Relaxed structures from a DFT study of N on O's site in amorphous In-Ga-Zn oxide (In:Ga:Zn = 5:1:3)

They can include metastable forms and reference structures, such as a clean host or a free molecule. Learned potentials proposed many of the starting structures, and made any amorphous part.

A periodic cell (Ga8In40NO95Zn24, charge +1), relaxed in r2SCAN:
168
Lattice="12.8931 0 0 0 12.8931 0 0 0 12.8931" pbc="T T T"
O 7.678 3.077 0.131
Zn 11.156 6.487 0.22
O 4.054 9.921 0.19
O 7.247 10.737 0.238
Zn 9.287 1.895 0.39
O 5.832 7.882 0.37
O 11.954 8.319 0.507
In 1.494 4.665 0.747
In 6.239 1.614 0.828
O 4.266 2.587 0.89
O 3.315 5.773 1.003
O 8.994 8.422 0.985
O 12.382 2.905 1.053
In 3.791 7.828 1.172
O 8.249 0.644 1.428
Zn 0.578 7.672 1.44
O 9.742 5.666 1.498
O 6.2 5.361 1.645
Zn 1 11.716 1.593
O 12.841 5.772 1.65
Zn 7.127 8.883 1.668
In 10.803 9.769 1.745
Zn 4.486 11.175 1.673
O 5.476 12.831 1.797
O 1.255 0.724 1.899
In 8.006 4.26 1.87
Zn 2.869 1.76 2.015
O 9.678 2.928 2.072
In 4.426 4.292 2.218
In 7.482 11.69 2.157
In 11.31 4.307 2.348
Ga 12.604 1.605 2.377
O 2.337 3.633 2.391
Ga 9.335 7.216 2.407
O 2.041 8.104 2.512
O 5.968 10.193 2.588
O 12.578 10.679 2.584
O 2.725 11.188 2.561
O 11.254 0.441 2.769
O 9.257 10.679 2.848
O 6.334 2.786 2.876
O 4.646 7.826 3.107
O 7.792 7.776 3.237
O 10.701 8.078 3.283
In 9.259 1.17 3.358
In 6.188 6.494 3.544
Zn 5.665 0.888 3.684
O 12.531 2.919 3.703
In 1.463 9.806 3.721
O 3.758 1.406 3.763
Zn 1.261 4.059 3.886
O 7.801 5.076 3.86
O 7.367 0.045 3.962
O 10.896 5.269 4.149
O 4.511 5.271 4.173
In 2.911 7.021 4.236
In 11.652 11.917 4.342
In 2.937 12.414 4.272
Zn 9.319 9.349 4.405
In 5.19 9.564 4.446
In 12.178 6.832 4.51
O 1.19 5.819 4.591
O 0.335 8.557 4.832
O 9.041 2.605 4.944
In 7.054 3.306 4.872
O 3.132 9.1 4.946
O 1.045 11.596 4.882
O 4.647 11.507 5.062
O 9.766 12.868 5.074
O 7.378 9.985 5.181
O 10.791 10.286 5.328
Zn 10.35 3.979 5.449
Zn 8.439 5.978 5.432
Zn 0.03 2.345 5.65
O 1.733 3.224 5.623
O 5.919 7.691 5.655
In 7.986 11.896 5.699
O 5.776 1.943 5.844
In 3.648 2.334 5.755
O 12.227 0.561 5.88
O 8.84 7.775 6.018
O 2.917 0.43 6.22
O 6.852 4.853 6.362
O 3.102 6.695 6.382
Zn 2.015 5.011 6.54
In 5.024 5.908 6.523
Ga 7.285 8.684 6.485
In 12.182 9.28 6.483
O 11.807 7.107 6.593
In 10.251 1.167 6.728
O 11.458 3.014 6.779
O 9.521 5.105 6.832
Zn 2.882 8.632 6.827
In 0.991 12.545 6.861
O 3.93 4.017 6.963
In 4.314 11.849 7.157
O 6.48 12.158 7.198
O 12.558 11.077 7.637
O 9.1 11.863 7.57
O 8.568 2.083 7.74
In 9.944 7.114 7.723
O 1.153 8.701 7.722
O 4.269 9.749 7.689
In 6.499 1.344 7.816
In 8.03 4.331 8.099
Zn 11.865 4.258 8.148
O 0.868 5.12 8.136
O 7.324 9.265 8.21
O 1.102 1.272 8.295
O 10.899 8.926 8.348
O 2.349 11.731 8.345
In 0.043 7.055 8.44
O 4.625 0.626 8.579
O 5.117 5.796 8.647
In 10.669 11.006 8.601
Ga 4.632 4.009 8.682
O 10.939 0.697 8.879
In 7.5 11.294 8.947
O 6.308 3.253 8.957
O 11.218 5.873 8.988
O 8.366 6.367 9.031
Zn 2.784 0.81 9.129
In 1.047 10.256 9.158
Ga 12.576 1.39 9.353
Ga 4.4 9.7 9.486
Zn 7.19 7.848 9.569
O 7.3 0.428 9.687
O 3.296 3.256 9.683
In 9.117 1.455 9.777
O 12.498 3.18 9.802
In 1.494 4.312 10.026
O 8.845 3.615 10.078
O 5.581 11.026 10.23
Zn 4.417 6.396 10.342
O 0.249 8.224 10.278
O 5.21 8.212 10.306
O 12.168 10.827 10.329
O 9.401 11.537 10.339
O 2.497 6.162 10.44
O 2.749 9.815 10.385
Zn 5.347 0.238 10.453
In 9.845 5.531 10.591
O 3.233 0.725 11.084
In 6.95 3.721 11.134
O 7.784 9.003 11.071
O 12.821 0.784 11.193
Ga 1.273 7.135 11.321
O 10.284 7.452 11.424
In 11.525 9.083 11.396
O 5.14 4.796 11.471
O 0.128 5.529 11.462
In 11.137 12.338 11.463
O 5.762 1.829 11.59
O 10.264 1.438 11.697
In 3.812 2.765 11.706
Zn 1.654 0.046 11.756
O 7.902 5.739 11.822
In 12.123 2.86 11.904
N 11.639 4.994 11.914
In 5.915 9.594 11.937
Zn 8.736 10.547 11.945
O 1.714 3.367 12.012
Zn 8.491 7.578 12.211
Ga 2.446 9.922 12.186
O 1.306 11.279 12.61
Zn 6.096 6.031 12.706
O 1.944 8.161 12.691
O 10.612 10.697 12.673

A periodic cell (Ga8In40NO95Zn24, charge +1), relaxed in HSE06:
168
Lattice="12.8931 0 0 0 12.8931 0 0 0 12.8931" pbc="T T T"
O 7.656 3.084 0.148
Zn 11.184 6.474 0.201
O 4.055 9.911 0.199
O 7.244 10.714 0.267
Zn 9.275 1.896 0.397
O 5.831 7.887 0.385
O 11.958 8.331 0.525
In 6.223 1.628 0.823
In 1.583 4.687 0.77
O 4.253 2.586 0.868
O 12.268 2.872 1.016
O 3.364 5.783 1.039
O 9.024 8.434 0.987
In 3.801 7.84 1.183
Zn 0.597 7.659 1.426
O 8.233 0.66 1.453
O 9.774 5.677 1.511
O 6.222 5.344 1.636
O 12.873 5.745 1.58
Zn 1.008 11.697 1.609
O 1.228 0.746 1.672
Zn 7.142 8.913 1.668
Zn 4.486 11.174 1.686
In 10.811 9.783 1.755
O 5.478 12.842 1.783
In 8.039 4.291 1.858
Zn 2.861 1.74 2.025
O 9.66 2.942 2.081
In 4.466 4.26 2.232
In 7.475 11.705 2.17
Ga 12.593 1.577 2.303
In 11.327 4.288 2.337
O 2.374 3.626 2.398
Ga 9.349 7.234 2.403
O 2.049 8.12 2.507
O 5.967 10.211 2.619
O 12.576 10.687 2.607
O 2.724 11.206 2.593
O 11.255 0.441 2.795
O 9.25 10.677 2.829
O 6.237 2.796 2.895
O 4.648 7.835 3.112
O 7.784 7.761 3.208
O 10.7 8.077 3.302
In 9.25 1.182 3.369
In 6.184 6.495 3.499
O 12.587 2.873 3.644
Zn 5.651 0.903 3.662
In 1.457 9.801 3.733
O 3.713 1.355 3.779
Zn 1.281 4.045 3.889
O 7.78 5.077 3.851
O 7.357 0.05 3.968
O 10.974 5.217 4.143
O 4.529 5.292 4.159
In 2.917 7.026 4.225
In 2.969 12.36 4.336
Zn 9.335 9.377 4.407
In 11.654 11.937 4.364
O 1.205 5.824 4.548
In 12.187 6.817 4.521
In 5.195 9.543 4.458
O 0.321 8.552 4.822
O 8.976 2.627 4.901
In 7.01 3.318 4.862
O 3.126 9.094 4.943
O 1.061 11.591 4.898
O 9.76 0.011 5.091
O 4.661 11.46 5.116
O 7.42 10.008 5.194
O 10.814 10.305 5.327
Zn 10.297 3.967 5.44
Zn 8.366 5.99 5.444
Zn 12.889 2.334 5.601
O 1.722 3.207 5.629
O 5.923 7.723 5.668
In 7.988 11.922 5.704
In 3.624 2.306 5.777
O 12.236 0.539 5.905
O 5.752 1.957 5.86
O 8.823 7.772 6.026
O 2.934 0.403 6.26
O 6.823 4.853 6.358
O 3.107 6.69 6.357
Zn 2.025 5.002 6.542
In 5.017 5.917 6.504
Ga 7.295 8.712 6.493
In 12.185 9.271 6.472
O 11.808 7.098 6.58
In 10.269 1.133 6.776
O 11.436 3.001 6.753
O 9.478 5.103 6.81
Zn 2.882 8.627 6.831
In 0.994 12.521 6.881
O 3.919 4.007 6.955
In 4.339 11.833 7.19
O 6.504 12.181 7.21
O 12.556 11.052 7.646
O 9.136 11.873 7.566
O 8.569 2.086 7.734
In 9.941 7.09 7.689
O 1.142 8.682 7.726
O 4.269 9.747 7.714
In 6.494 1.355 7.822
Zn 11.895 4.237 8.13
In 8.011 4.342 8.094
O 0.868 5.141 8.132
O 7.341 9.301 8.213
O 1.104 1.2 8.335
O 10.899 8.898 8.3
O 2.346 11.685 8.348
In 0.009 7.057 8.443
O 4.633 0.594 8.613
O 5.106 5.8 8.617
In 10.665 10.95 8.596
Ga 4.63 4.018 8.668
O 10.93 0.727 8.91
O 6.303 3.258 8.942
O 11.197 5.856 8.947
In 7.533 11.32 8.946
O 8.369 6.376 9.021
Zn 2.772 0.682 9.183
In 1.036 10.23 9.163
Ga 12.584 1.376 9.381
Ga 4.402 9.705 9.508
Zn 7.211 7.881 9.566
O 7.33 0.441 9.684
O 3.307 3.31 9.71
In 9.111 1.512 9.77
O 12.538 3.172 9.786
In 1.503 4.341 10.019
O 8.817 3.644 10.069
Zn 4.422 6.399 10.319
O 0.241 8.246 10.274
O 5.215 8.22 10.314
O 12.149 10.824 10.326
O 5.595 11.022 10.252
O 9.387 11.462 10.321
O 2.499 6.179 10.437
O 2.745 9.809 10.391
Zn 5.394 0.236 10.459
In 9.849 5.556 10.571
O 3.165 0.741 11.131
In 6.949 3.737 11.147
O 7.778 8.981 11.104
O 12.776 0.8 11.225
O 0.077 5.57 11.336
Ga 1.269 7.147 11.299
O 10.312 7.471 11.413
In 11.545 9.103 11.436
In 11.091 12.346 11.423
O 5.174 4.827 11.46
O 5.757 1.835 11.59
O 10.214 1.431 11.678
In 3.796 2.741 11.694
N 11.661 5.02 11.837
O 7.942 5.734 11.841
Zn 1.596 0.112 11.91
In 12.137 2.903 11.88
In 5.919 9.583 11.947
O 1.7 3.425 12.023
Zn 8.74 10.515 11.97
Zn 8.527 7.572 12.222
Ga 2.451 9.918 12.188
O 1.316 11.258 12.628
Zn 6.118 6.043 12.709
O 1.944 8.148 12.683
O 10.621 10.719 12.677

A periodic cell (Ga8In40NO95Zn24, net moment 1 μB), relaxed in r2SCAN:
168
Lattice="12.8931 0 0 0 12.8931 0 0 0 12.8931" pbc="T T T"
O 7.615 3.098 0.137
O 7.313 10.739 0.241
O 5.705 7.977 0.333
Zn 9.218 1.919 0.37
O 11.947 8.319 0.579
O 4.2 2.583 0.901
In 1.447 4.669 0.873
O 8.979 8.483 0.922
In 6.192 1.638 0.951
O 12.49 2.937 1.12
O 3.341 5.701 1.052
In 3.772 7.725 1.245
O 8.226 0.663 1.454
O 9.672 5.644 1.514
Zn 0.509 7.443 1.465
O 6.185 5.487 1.649
Zn 7.083 8.883 1.623
Zn 1.002 11.727 1.568
In 10.83 9.774 1.744
Zn 4.501 11.235 1.677
In 7.953 4.306 1.867
O 5.495 12.856 1.942
Zn 2.861 1.788 2.079
O 9.643 2.917 2.054
O 1.271 0.685 2.194
In 7.506 11.684 2.152
In 4.464 4.295 2.256
O 12.802 5.675 2.275
Ga 9.349 7.253 2.288
In 11.184 4.312 2.42
Ga 12.596 1.638 2.47
O 2.334 3.64 2.487
O 1.993 7.973 2.52
O 2.707 11.12 2.532
O 5.966 10.203 2.576
O 12.587 10.691 2.579
O 11.254 0.441 2.775
O 6.294 2.948 2.795
O 9.302 10.687 2.867
O 4.651 7.848 3.148
O 7.818 7.804 3.177
O 10.692 8.045 3.266
In 9.258 1.154 3.358
In 6.225 6.533 3.616
In 1.446 9.741 3.666
O 3.744 1.374 3.789
O 12.41 2.942 3.8
Zn 1.176 4.07 3.924
O 7.767 5.086 3.89
Zn 5.552 0.474 3.99
O 7.411 12.872 3.992
O 4.511 5.301 4.21
In 2.764 12.441 4.204
O 10.708 5.263 4.301
In 2.924 7.004 4.293
In 11.648 11.88 4.334
In 12.229 6.712 4.429
Zn 9.362 9.276 4.37
In 5.185 9.604 4.436
In 6.979 3.272 4.817
O 1.246 5.774 4.781
O 0.33 8.48 4.779
O 8.955 2.579 4.889
O 3.133 9.134 4.947
O 0.992 11.509 4.899
O 4.636 11.633 4.932
Zn 8.944 5.991 5.096
O 9.806 12.858 5.077
O 7.337 9.944 5.171
O 10.791 10.245 5.346
O 1.679 3.178 5.645
Zn 10.304 3.796 5.553
Zn 0.003 2.309 5.722
In 3.594 2.31 5.738
O 5.948 7.635 5.651
In 8.076 11.809 5.685
O 5.719 1.824 5.783
O 12.226 0.515 5.914
O 8.928 7.755 5.944
O 2.856 0.391 6.198
O 6.694 4.617 6.395
O 3.147 6.72 6.439
Ga 7.339 8.599 6.437
In 12.207 9.189 6.439
In 5.029 5.853 6.504
Zn 1.984 5.021 6.572
O 11.837 7.014 6.583
In 10.277 1.001 6.837
O 9.464 5.06 6.82
Zn 2.887 8.635 6.835
O 11.439 2.93 6.895
In 0.962 12.496 6.888
O 3.842 3.987 6.962
In 4.315 11.871 7.091
O 6.519 12.118 7.148
O 4.301 9.784 7.61
O 12.537 10.997 7.627
O 9.189 11.849 7.559
O 8.577 2.02 7.711
In 9.951 7.014 7.689
O 1.151 8.664 7.731
In 6.511 1.302 7.761
In 7.934 4.311 8.041
Zn 11.853 4.25 8.197
O 0.843 5.13 8.186
O 7.434 9.228 8.151
O 1.072 1.256 8.323
O 2.334 11.717 8.327
O 10.982 8.78 8.365
O 4.625 0.59 8.54
In 12.886 7.074 8.528
Ga 4.62 3.945 8.64
O 5.163 5.716 8.634
In 10.672 10.835 8.608
O 6.251 3.146 8.947
In 7.529 11.27 8.92
O 10.939 0.708 8.983
O 8.33 6.354 8.984
Zn 2.785 0.798 9.103
O 11.189 5.822 9.085
In 1.058 10.226 9.156
Ga 12.569 1.454 9.396
Ga 4.439 9.718 9.414
Zn 7.181 7.848 9.544
O 7.305 0.4 9.667
O 3.298 3.213 9.678
In 9.073 1.493 9.782
O 12.524 3.243 9.893
O 8.684 3.596 10.024
In 1.564 4.322 10.014
O 5.647 11.028 10.117
O 5.231 8.216 10.221
Zn 4.449 6.386 10.284
O 2.803 9.872 10.315
O 12.181 10.786 10.32
O 9.393 11.397 10.29
Zn 5.372 0.242 10.433
O 2.517 6.188 10.383
O 0.36 8.183 10.389
In 9.635 5.486 10.579
O 3.199 0.746 11.056
In 6.843 3.667 11.139
O 7.792 8.978 11.057
O 12.774 0.808 11.231
O 10.364 7.399 11.397
In 11.091 12.322 11.38
O 5.08 4.785 11.485
Ga 1.56 7.267 11.472
In 11.62 9.056 11.472
O 5.718 1.79 11.638
Zn 1.618 0.079 11.704
O 10.178 1.368 11.697
In 3.768 2.765 11.731
O 7.768 5.819 11.765
In 5.949 9.666 11.887
In 12.065 2.818 11.981
O 1.654 3.473 11.993
Zn 8.793 10.468 11.966
N 10.953 4.624 12.063
Ga 2.65 10.152 12.13
Zn 8.553 7.567 12.186
O 0.564 6.215 12.607
O 1.317 11.332 12.588
Zn 6.03 6.086 12.699
O 2.377 8.403 12.668
O 10.659 10.699 12.66
Zn 11.399 6.373 12.833
O 4.272 10.535 12.806

A periodic cell (Ga8In40NO95Zn24, net moment 1 μB), relaxed in HSE06:
168
Lattice="12.8931 0 0 0 12.8931 0 0 0 12.8931" pbc="T T T"
O 7.593 3.102 0.153
O 5.7 7.982 0.339
O 7.313 10.725 0.263
Zn 9.19 1.913 0.383
O 11.961 8.341 0.587
O 4.204 2.587 0.9
In 1.454 4.672 0.863
O 9 8.487 0.921
In 6.178 1.651 0.966
O 12.422 2.956 1.08
O 3.331 5.71 1.071
In 3.772 7.72 1.245
O 8.212 0.665 1.478
O 9.659 5.633 1.534
Zn 0.506 7.431 1.479
O 6.184 5.471 1.649
Zn 7.09 8.898 1.622
Zn 1.005 11.719 1.58
In 10.836 9.781 1.747
Zn 4.507 11.241 1.676
In 7.949 4.3 1.887
O 1.226 0.727 1.985
O 5.499 12.868 1.951
Zn 2.851 1.778 2.087
O 9.632 2.92 2.062
In 4.456 4.301 2.244
In 7.506 11.687 2.164
O 12.797 5.659 2.264
Ga 9.351 7.257 2.28
Ga 12.575 1.642 2.405
In 11.172 4.314 2.425
O 2.335 3.639 2.469
O 1.994 7.987 2.523
O 5.968 10.215 2.594
O 12.583 10.696 2.598
O 2.709 11.133 2.559
O 11.249 0.452 2.802
O 6.268 2.95 2.812
O 9.302 10.683 2.85
O 4.648 7.853 3.143
O 7.807 7.788 3.153
O 10.686 8.039 3.267
In 9.251 1.158 3.371
In 6.216 6.534 3.593
In 1.434 9.739 3.672
O 3.699 1.326 3.804
O 12.428 2.928 3.757
Zn 1.181 4.069 3.911
O 7.743 5.092 3.895
Zn 5.563 0.487 3.993
O 7.421 12.861 4.001
O 4.507 5.321 4.189
O 10.719 5.253 4.311
In 2.924 7.011 4.283
In 11.651 11.899 4.347
In 2.819 12.374 4.268
In 12.23 6.703 4.443
Zn 9.381 9.291 4.365
In 5.196 9.586 4.437
In 6.955 3.282 4.819
O 1.25 5.777 4.766
O 0.316 8.479 4.774
O 8.916 2.595 4.861
O 3.133 9.136 4.94
O 1.009 11.514 4.906
O 4.671 11.602 4.975
Zn 8.944 5.995 5.079
O 9.805 12.881 5.101
O 7.371 9.954 5.176
O 10.817 10.258 5.336
O 1.67 3.163 5.633
Zn 10.262 3.785 5.568
O 5.952 7.651 5.646
In 3.57 2.285 5.746
Zn 12.868 2.307 5.678
In 8.086 11.818 5.695
O 5.701 1.825 5.782
O 12.236 0.501 5.93
O 8.93 7.751 5.945
O 2.878 0.366 6.234
O 6.667 4.611 6.396
O 3.154 6.72 6.416
Ga 7.352 8.606 6.43
In 12.206 9.184 6.436
In 5.022 5.857 6.484
Zn 1.984 5.015 6.565
O 11.843 7.01 6.579
O 9.425 5.06 6.813
Zn 2.886 8.633 6.832
In 10.296 0.983 6.868
O 11.433 2.928 6.883
O 3.834 3.973 6.943
In 0.964 12.482 6.901
In 4.342 11.86 7.118
O 6.543 12.133 7.157
O 4.294 9.79 7.63
O 12.537 10.981 7.633
O 9.211 11.829 7.565
O 8.581 2.009 7.703
In 9.956 6.995 7.668
O 1.144 8.654 7.737
In 6.513 1.306 7.758
In 7.905 4.331 8.041
O 7.436 9.245 8.141
Zn 11.888 4.236 8.201
O 0.855 5.141 8.203
O 1.073 1.212 8.348
O 10.978 8.764 8.331
O 2.325 11.693 8.331
In 12.873 7.074 8.529
O 4.639 0.565 8.56
Ga 4.618 3.942 8.617
O 5.152 5.711 8.606
In 10.674 10.797 8.61
O 6.247 3.142 8.925
In 7.546 11.278 8.916
O 10.933 0.744 8.998
O 8.333 6.365 8.971
Zn 2.784 0.717 9.134
O 11.181 5.816 9.061
In 1.057 10.211 9.157
Ga 12.58 1.448 9.415
Ga 4.447 9.717 9.43
Zn 7.193 7.876 9.541
O 7.33 0.403 9.662
O 3.317 3.245 9.691
In 9.066 1.525 9.77
O 12.554 3.236 9.905
O 8.652 3.611 10.018
In 1.584 4.33 10.028
O 5.67 11.019 10.121
O 5.236 8.217 10.226
Zn 4.453 6.378 10.265
O 2.805 9.875 10.315
O 12.177 10.775 10.317
O 9.4 11.371 10.283
Zn 5.413 0.246 10.433
O 2.518 6.193 10.394
O 0.357 8.177 10.392
In 9.622 5.509 10.556
O 3.151 0.764 11.082
O 7.791 8.979 11.072
O 12.735 0.81 11.248
In 6.837 3.668 11.152
O 10.392 7.418 11.383
In 11.067 12.319 11.357
O 5.11 4.804 11.48
Ga 1.57 7.278 11.474
In 11.644 9.07 11.497
O 5.716 1.795 11.641
O 10.146 1.368 11.692
In 3.766 2.752 11.73
Zn 1.581 0.115 11.791
O 7.794 5.833 11.76
In 5.955 9.661 11.895
In 11.994 2.814 11.96
O 1.694 3.501 11.998
N 10.938 4.638 12.01
Zn 8.796 10.461 11.983
Ga 2.665 10.157 12.127
Zn 8.585 7.575 12.183
O 0.578 6.231 12.615
O 1.334 11.319 12.597
Zn 6.063 6.094 12.704
O 2.406 8.405 12.661
O 10.668 10.713 12.658
Zn 11.429 6.377 12.795
O 4.286 10.543 12.8

A periodic cell (Ga8In40NO95Zn24, charge -1), relaxed in r2SCAN:
168
Lattice="12.8931 0 0 0 12.8931 0 0 0 12.8931" pbc="T T T"
O 7.567 3.116 0.159
O 7.311 10.745 0.237
O 5.7 7.984 0.343
Zn 9.218 1.992 0.356
O 11.986 8.345 0.556
In 6.186 1.636 0.95
O 4.191 2.582 0.912
In 1.468 4.655 0.876
O 8.972 8.513 0.914
O 12.585 2.909 1.128
O 3.344 5.697 1.074
In 3.774 7.716 1.256
O 8.229 0.681 1.445
Zn 0.51 7.441 1.459
O 9.44 5.682 1.569
Zn 7.072 8.908 1.614
Zn 1.005 11.741 1.578
O 6.148 5.494 1.682
In 10.839 9.769 1.739
Zn 4.503 11.239 1.677
In 7.895 4.283 1.93
O 5.496 12.861 1.946
Zn 2.848 1.798 2.094
O 9.628 2.918 2.072
In 11.114 4.41 2.058
In 7.514 11.701 2.144
O 12.82 5.664 2.243
O 1.279 0.673 2.292
In 4.454 4.29 2.291
Ga 9.301 7.296 2.306
Ga 12.589 1.661 2.515
O 2.34 3.647 2.52
O 1.993 7.973 2.518
O 2.711 11.111 2.531
O 5.964 10.223 2.583
O 12.591 10.694 2.581
O 11.258 0.437 2.779
O 6.283 2.938 2.836
O 9.307 10.701 2.863
O 4.646 7.863 3.16
O 7.784 7.865 3.202
O 10.679 8.067 3.249
In 9.268 1.16 3.351
In 6.219 6.552 3.636
In 1.442 9.734 3.67
O 3.756 1.379 3.796
O 12.386 2.936 3.844
Zn 1.104 4.077 3.908
Zn 5.552 0.475 3.992
O 7.716 5.091 3.955
O 7.411 12.874 3.996
O 4.501 5.317 4.234
O 10.69 5.271 4.164
In 2.742 12.457 4.192
In 2.918 6.998 4.297
In 11.644 11.877 4.336
In 12.208 6.686 4.399
Zn 9.347 9.292 4.369
In 5.181 9.612 4.442
O 1.236 5.776 4.771
O 0.303 8.465 4.755
O 8.975 2.563 4.913
In 6.997 3.26 4.867
O 0.991 11.494 4.904
O 4.618 11.634 4.932
O 3.123 9.128 4.955
Zn 8.985 5.984 5.079
O 9.804 12.854 5.081
O 7.331 9.944 5.194
O 10.785 10.242 5.347
Zn 10.389 3.807 5.418
O 1.689 3.188 5.641
Zn 0.027 2.288 5.713
In 3.594 2.312 5.739
O 5.946 7.63 5.668
In 8.071 11.814 5.691
O 5.718 1.81 5.803
O 12.226 0.503 5.917
O 8.935 7.742 5.955
O 2.843 0.395 6.195
O 3.148 6.71 6.442
Ga 7.347 8.584 6.448
In 12.192 9.161 6.43
O 6.685 4.577 6.458
In 5.035 5.843 6.511
Zn 1.984 5.017 6.56
O 11.83 6.987 6.575
In 10.271 1.051 6.808
O 9.505 5.031 6.78
Zn 2.887 8.621 6.841
O 11.445 2.943 6.851
In 0.956 12.481 6.891
O 3.852 3.98 6.97
In 4.302 11.866 7.088
O 6.506 12.11 7.151
O 4.305 9.771 7.607
O 12.538 10.973 7.621
O 9.172 11.82 7.562
O 8.567 2.011 7.721
In 9.952 6.973 7.711
O 1.146 8.647 7.723
In 6.501 1.294 7.78
In 7.993 4.298 8.052
Zn 11.855 4.247 8.168
O 0.85 5.136 8.174
O 7.431 9.191 8.171
O 1.063 1.222 8.338
O 2.339 11.697 8.312
O 10.989 8.763 8.361
O 4.615 0.579 8.55
In 12.876 7.066 8.533
Ga 4.644 3.942 8.642
O 5.17 5.716 8.641
In 10.674 10.829 8.602
In 7.527 11.244 8.915
O 10.934 0.71 8.956
O 6.267 3.14 8.977
O 8.369 6.301 9.011
Zn 2.781 0.798 9.109
O 11.199 5.794 9.111
In 1.059 10.212 9.15
Ga 12.555 1.456 9.403
Ga 4.452 9.699 9.41
Zn 7.226 7.795 9.572
O 7.294 0.375 9.665
O 3.309 3.214 9.671
In 9.064 1.459 9.787
O 12.544 3.248 9.857
O 8.708 3.567 10.041
In 1.579 4.337 9.999
O 5.652 11.012 10.11
O 5.243 8.207 10.232
O 2.538 6.213 10.345
Zn 4.477 6.374 10.299
O 2.812 9.873 10.311
O 12.189 10.809 10.32
O 9.394 11.372 10.287
Zn 5.37 0.226 10.443
O 0.378 8.201 10.385
In 9.721 5.369 10.707
O 3.184 0.748 11.061
In 6.851 3.681 11.143
O 7.807 8.946 11.077
O 12.744 0.842 11.245
Ga 1.629 7.319 11.445
O 10.404 7.398 11.372
In 11.074 12.335 11.389
O 5.077 4.784 11.502
In 11.633 9.081 11.472
O 5.713 1.779 11.638
Zn 1.582 0.119 11.703
O 10.122 1.336 11.684
In 3.777 2.769 11.731
O 7.744 5.826 11.728
In 5.959 9.654 11.88
In 12.06 2.913 11.971
O 1.691 3.5 11.977
Zn 8.8 10.441 11.974
Ga 2.681 10.2 12.125
Zn 8.605 7.525 12.198
N 10.864 4.554 12.36
O 0.672 6.257 12.598
Zn 11.575 6.337 12.627
O 1.335 11.362 12.596
Zn 6.052 6.083 12.726
O 2.438 8.443 12.656
O 10.662 10.708 12.664
O 4.306 10.605 12.775
